Relaxed crystal structures

GdBi (Fm-3m), relaxed in r2SCAN+rVV10:
{"group": "Fm-3m", "cell": {"a": 6.345}, "sites": [["Gd", "4a", 0, 0, 0], ["Bi", "4b", 0.5, 0.5, 0.5]]}

FrCs2Bi (Fm-3m), relaxed in r2SCAN+rVV10:
{"group": "Fm-3m", "cell": {"a": 9.289}, "sites": [["Bi", "4a", 0, 0, 0], ["Fr", "4b", 0.5, 0.5, 0.5], ["Cs", "8c", 0.25, 0.25, 0.25]]}

Cs3Bi (Fm-3m), relaxed in HSE06:
{"group": "Fm-3m", "cell": {"a": 9.416}, "sites": [["Bi", "4a", 0, 0, 0], ["Cs", "4b", 0.5, 0.5, 0.5], ["Cs", "8c", 0.25, 0.25, 0.25]]}

CsRb2Bi (Fm-3m), relaxed in HSE06:
{"group": "Fm-3m", "cell": {"a": 9.119}, "sites": [["Bi", "4a", 0, 0, 0], ["Cs", "4b", 0.5, 0.5, 0.5], ["Rb", "8c", 0.25, 0.25, 0.25]]}

Cs2NaBi (Fm-3m), relaxed in r2SCAN+rVV10:
{"group": "Fm-3m", "cell": {"a": 9.146}, "sites": [["Bi", "4a", 0, 0, 0], ["Na", "4b", 0.5, 0.5, 0.5], ["Cs", "8c", 0.25, 0.25, 0.25]]}
